Relaxed structures: Fm-3m HfN(100) on I-43d Bi4Ge3O12(100)

10 cells of HfN(100) on 1 of Bi4Ge3O12(100), with [021] along [001]; the film is strained by +3.7% and +3.7% in the plane and −1.0% along its normal. The learned potential PET-MAD placed the film on the substrate, for up to three pairs of terminations. DFT then relaxed up to 6 Å on each side of the interface, with the rest of the substrate held and the rest of the film rigid, and the same atoms of each slab alone.

The interface (28 Bi, 21 Ge, 60 Hf, 60 N and 84 O atoms), relaxed in r2SCAN+rVV10:
253
Lattice="10.468 0 0 0 10.468 0 0 0 48" pbc="T T F"
O 9.669 2.538 7.447
Ge 9.348 2.388 9.037
O 3.256 8.94 9.594
O 8.295 1.269 9.833
O 1.528 1.192 10.033
Bi 6.042 0.765 10.088
Bi 9.123 9.409 10.073
O 10.043 3.359 10.339
O 5.936 2.961 10.415
O 7.115 9.294 10.507
Ge 2.521 10.261 10.468
O 9.264 7.376 10.724
O 4.109 5.184 10.802
Bi 1.587 3.169 11.01
O 1.283 5.752 11.066
Bi 3.125 7.117 11.079
O 3.936 0.549 11.286
O 1.407 9.272 11.432
Ge 5.176 4.006 11.549
Ge 10.341 6.527 11.77
O 9.271 10.016 12.115
O 6.51 0.928 12.203
O 6.502 4.785 12.47
Bi 8.541 3.481 12.57
O 9.123 5.561 12.61
Bi 7.015 6.954 12.58
O 4.261 3.139 12.83
O 0.398 3.256 12.922
O 4.772 7.237 12.923
Ge 7.817 0.037 12.982
O 0.577 7.413 13.139
Bi 4.319 0.967 13.374
O 2.165 1.359 13.449
Bi 0.817 9.573 13.461
O 2.978 9.214 13.704
O 7.204 9.113 13.86
O 8.497 1.341 13.951
Ge 1.306 2.617 14.31
Ge 3.906 7.881 14.321
O 8.594 3.926 14.709
O 7.108 6.542 14.709
O 2.214 3.925 15.049
O 3.02 6.543 15.049
Bi 4.357 4.357 15.183
Bi 0.877 6.111 15.183
O 0.403 1.874 15.614
O 4.491 2.214 15.615
Ge 7.851 5.234 15.615
O 0.743 8.254 15.615
O 4.831 8.594 15.614
Bi 8.728 1.74 16.046
Bi 6.974 8.728 16.046
O 6.542 0.403 16.181
O 9.16 10.065 16.181
O 6.543 4.491 16.52
O 9.159 5.976 16.52
Ge 5.234 1.308 16.923
Ge 0 9.159 16.923
O 3.925 4.491 17.326
O 1.309 5.976 17.326
O 3.926 0.403 17.666
O 1.308 10.065 17.666
Bi 1.74 1.74 17.8
Bi 3.494 8.728 17.8
O 10.065 1.874 18.232
O 5.976 2.214 18.231
Ge 2.617 5.234 18.232
O 9.725 8.254 18.231
O 5.637 8.594 18.232
Bi 6.111 4.357 18.663
Bi 9.591 6.111 18.663
O 8.254 3.925 18.798
O 7.448 6.543 18.798
O 1.874 3.926 19.137
O 3.36 6.542 19.137
Ge 9.159 2.617 19.54
Ge 6.543 7.851 19.54
O 1.874 1.308 19.943
O 3.36 9.16 19.943
O 8.254 1.309 20.283
O 7.448 9.159 20.283
Bi 6.111 0.877 20.417
Bi 9.591 9.591 20.417
Ge 2.617 0 20.849
O 5.976 3.02 20.849
O 10.065 3.36 20.848
O 5.637 7.108 20.848
O 9.725 7.448 20.849
Bi 1.74 3.494 21.28
Bi 3.494 6.974 21.28
O 3.926 4.831 21.415
O 1.308 5.637 21.415
O 1.312 9.619 21.611
O 3.843 0.685 21.886
Ge 0.048 6.605 22.134
Ge 5.257 3.934 22.173
O 6.445 0.622 22.498
O 9.162 9.804 22.59
O 6.553 4.952 22.747
Bi 8.917 3.552 23.23
O 9.363 5.79 23.182
Bi 6.637 7.008 23.235
Ge 7.813 0.067 23.418
O 0.913 7.507 23.38
O 4.637 3.029 23.513
O 4.563 7.351 23.768
Bi 0.982 9.816 23.825
Bi 4.353 0.994 23.959
O 2.296 1.477 24.148
O 0.356 3.237 24.081
O 8.358 1.498 24.273
O 7.047 9.376 24.494
O 2.946 9.305 24.834
O 8.378 4.126 25.294
O 6.507 6.382 25.283
Bi 0.175 6.574 25.261
Ge 3.686 7.782 25.272
Ge 1.31 2.287 25.432
O 2.398 6.595 25.567
O 10.276 8.639 25.552
O 0.239 0.793 25.674
Ge 7.414 5.264 26.233
Bi 8.062 2.032 26.419
Bi 6.875 8.922 26.587
Bi 2.133 4.62 26.825
O 4.561 7.976 26.874
Ge 0.224 9.86 26.865
O 2.283 1.771 27.091
O 5.967 0.334 27.15
O 6.692 4.005 27.243
O 8.242 6.466 27.244
O 9.835 2.743 27.273
O 8.847 10.16 27.253
Hf 2.517 1.637 28.985
Hf 4.543 7.88 29.035
Hf 5.633 0.633 29.082
Hf 9.91 2.748 29.215
Hf 7.868 6.828 29.237
N 7.763 1.684 29.312
N 4.648 2.69 29.289
Hf 6.717 3.756 29.267
Hf 0.486 5.864 29.319
N 5.668 5.863 29.302
N 2.563 6.947 29.29
N 9.882 7.911 29.329
N 6.773 8.925 29.264
Hf 1.482 9.004 29.294
N 3.567 10.027 29.261
Hf 8.824 10.043 29.32
N 0.435 0.658 29.396
N 1.488 3.698 29.368
Hf 3.686 4.766 29.353
N 8.883 4.781 29.412
N 5.69 0.592 31.402
N 2.558 1.652 31.443
N 0.496 5.842 31.444
N 4.636 7.936 31.362
N 1.501 8.991 31.439
Hf 0.5 0.629 31.549
Hf 7.753 1.658 31.536
Hf 4.636 2.643 31.537
N 9.874 2.699 31.505
Hf 1.525 3.724 31.542
N 6.732 3.75 31.469
N 3.603 4.795 31.467
Hf 5.703 5.87 31.532
Hf 2.583 6.936 31.527
N 7.793 6.891 31.452
Hf 6.683 8.97 31.5
Hf 3.608 10.041 31.503
N 8.823 10.033 31.488
Hf 8.837 4.784 31.569
Hf 9.878 7.931 31.55
Hf 5.677 0.599 33.705
Hf 2.562 1.643 33.735
Hf 9.883 2.7 33.737
Hf 6.737 3.746 33.715
Hf 3.604 4.793 33.697
Hf 0.452 5.844 33.706
Hf 7.773 6.882 33.713
Hf 4.657 7.949 33.7
Hf 1.52 8.991 33.701
Hf 8.819 10.019 33.711
N 0.453 0.614 33.781
N 7.789 1.646 33.774
N 4.642 2.697 33.776
N 1.508 3.74 33.78
N 8.828 4.785 33.793
N 5.692 5.841 33.777
N 2.557 6.883 33.775
N 9.873 7.941 33.787
N 6.741 8.985 33.757
N 3.602 10.031 33.766
Hf 0.458 0.606 35.966
N 5.692 0.606 35.966
N 2.551 1.653 35.966
Hf 7.785 1.653 35.966
Hf 4.645 2.699 35.966
N 9.879 2.699 35.966
Hf 1.504 3.746 35.966
N 6.738 3.746 35.966
N 3.598 4.793 35.966
Hf 8.832 4.793 35.966
N 0.458 5.84 35.966
Hf 5.692 5.84 35.966
Hf 2.551 6.887 35.966
N 7.785 6.887 35.966
N 4.645 7.933 35.966
Hf 9.879 7.933 35.966
N 1.504 8.98 35.966
Hf 6.738 8.98 35.966
Hf 3.598 10.027 35.966
N 8.832 10.027 35.966
N 0.46 0.606 38.222
Hf 5.693 0.608 38.195
Hf 2.552 1.655 38.195
N 7.788 1.653 38.222
N 4.647 2.7 38.222
Hf 9.88 2.701 38.195
N 1.507 3.747 38.222
Hf 6.74 3.748 38.195
Hf 3.599 4.795 38.195
N 8.835 4.794 38.222
Hf 0.459 5.842 38.195
N 5.694 5.84 38.222
N 2.554 6.887 38.222
Hf 7.786 6.889 38.195
Hf 4.646 7.935 38.195
N 9.881 7.934 38.222
Hf 1.506 8.982 38.195
N 6.741 8.981 38.222
N 3.601 10.028 38.222
Hf 8.833 10.029 38.195
Hf 0.462 0.607 40.323
Hf 7.79 1.654 40.323
Hf 4.649 2.701 40.323
Hf 1.509 3.748 40.323
Hf 8.836 4.795 40.323
Hf 5.696 5.841 40.323
Hf 2.556 6.888 40.323
Hf 9.883 7.935 40.323
Hf 6.743 8.982 40.323
Hf 3.602 10.028 40.323
N 5.697 0.606 40.495
N 2.557 1.653 40.495
N 9.885 2.699 40.495
N 6.744 3.746 40.495
N 3.604 4.793 40.495
N 0.463 5.84 40.495
N 7.791 6.887 40.495
N 4.651 7.933 40.495
N 1.51 8.98 40.495
N 8.838 10.027 40.495

The strained slab of Fm-3m HfN(100) alone (60 Hf and 60 N atoms), relaxed in r2SCAN+rVV10:
120
Lattice="10.468 0 0 0 10.468 0 0 0 25.6" pbc="T T F"
N 0.452 0.592 7.189
N 7.78 1.639 7.189
N 4.639 2.685 7.189
N 1.499 3.732 7.189
N 8.826 4.779 7.189
N 5.686 5.826 7.189
N 2.546 6.873 7.189
N 9.873 7.919 7.189
N 6.733 8.966 7.189
N 3.592 10.013 7.189
Hf 5.686 0.592 7.355
Hf 2.546 1.639 7.355
Hf 9.873 2.686 7.355
Hf 6.733 3.732 7.355
Hf 3.592 4.779 7.355
Hf 0.452 5.826 7.355
Hf 7.78 6.873 7.355
Hf 4.639 7.92 7.355
Hf 1.499 8.966 7.355
Hf 8.826 10.013 7.355
N 5.686 0.592 9.439
N 2.546 1.639 9.439
N 9.873 2.686 9.439
N 6.733 3.732 9.439
N 3.592 4.779 9.439
N 0.452 5.826 9.439
N 7.779 6.873 9.439
N 4.639 7.92 9.439
N 1.499 8.966 9.439
N 8.826 10.013 9.439
Hf 0.452 0.592 9.49
Hf 7.779 1.639 9.49
Hf 4.639 2.686 9.49
Hf 1.499 3.732 9.49
Hf 8.826 4.779 9.49
Hf 5.686 5.826 9.49
Hf 2.546 6.873 9.49
Hf 9.873 7.92 9.49
Hf 6.733 8.966 9.49
Hf 3.592 10.013 9.49
N 0.452 0.593 11.727
Hf 5.686 0.593 11.663
Hf 2.545 1.64 11.663
N 7.779 1.64 11.727
N 4.639 2.686 11.727
Hf 9.873 2.686 11.663
N 1.499 3.733 11.727
Hf 6.732 3.733 11.663
Hf 3.592 4.78 11.663
N 8.826 4.78 11.727
Hf 0.452 5.827 11.663
N 5.686 5.827 11.727
N 2.545 6.874 11.727
Hf 7.779 6.874 11.663
Hf 4.639 7.92 11.663
N 9.873 7.92 11.727
Hf 1.498 8.967 11.663
N 6.733 8.967 11.727
N 3.592 10.014 11.727
Hf 8.826 10.014 11.663
Hf 0.452 0.593 13.911
N 5.686 0.593 13.911
N 2.546 1.64 13.911
Hf 7.779 1.64 13.911
Hf 4.639 2.686 13.911
N 9.873 2.686 13.911
Hf 1.499 3.733 13.911
N 6.733 3.733 13.911
N 3.592 4.78 13.911
Hf 8.826 4.78 13.911
N 0.452 5.827 13.911
Hf 5.686 5.827 13.911
Hf 2.546 6.874 13.911
N 7.779 6.874 13.911
N 4.639 7.92 13.911
Hf 9.873 7.92 13.911
N 1.499 8.967 13.911
Hf 6.733 8.967 13.911
Hf 3.592 10.014 13.911
N 8.826 10.014 13.911
Hf 5.687 0.595 16.139
Hf 2.547 1.642 16.139
Hf 9.874 2.688 16.139
Hf 6.734 3.735 16.139
Hf 3.594 4.782 16.139
Hf 0.453 5.829 16.139
Hf 7.781 6.876 16.139
Hf 4.64 7.922 16.139
Hf 1.5 8.969 16.139
Hf 8.828 10.016 16.139
N 0.455 0.593 16.166
N 7.782 1.64 16.166
N 4.642 2.687 16.166
N 1.501 3.734 16.166
N 8.829 4.781 16.166
N 5.689 5.827 16.166
N 2.548 6.874 16.166
N 9.876 7.921 16.166
N 6.735 8.968 16.166
N 3.595 10.015 16.166
Hf 0.456 0.594 18.267
Hf 7.784 1.641 18.267
Hf 4.644 2.688 18.267
Hf 1.503 3.735 18.267
Hf 8.831 4.782 18.267
Hf 5.69 5.828 18.267
Hf 2.55 6.875 18.267
Hf 9.878 7.922 18.267
Hf 6.737 8.969 18.267
Hf 3.597 10.015 18.267
N 5.692 0.593 18.439
N 2.551 1.64 18.439
N 9.879 2.686 18.439
N 6.739 3.733 18.439
N 3.598 4.78 18.439
N 0.458 5.827 18.439
N 7.785 6.874 18.439
N 4.645 7.92 18.439
N 1.505 8.967 18.439
N 8.832 10.014 18.439
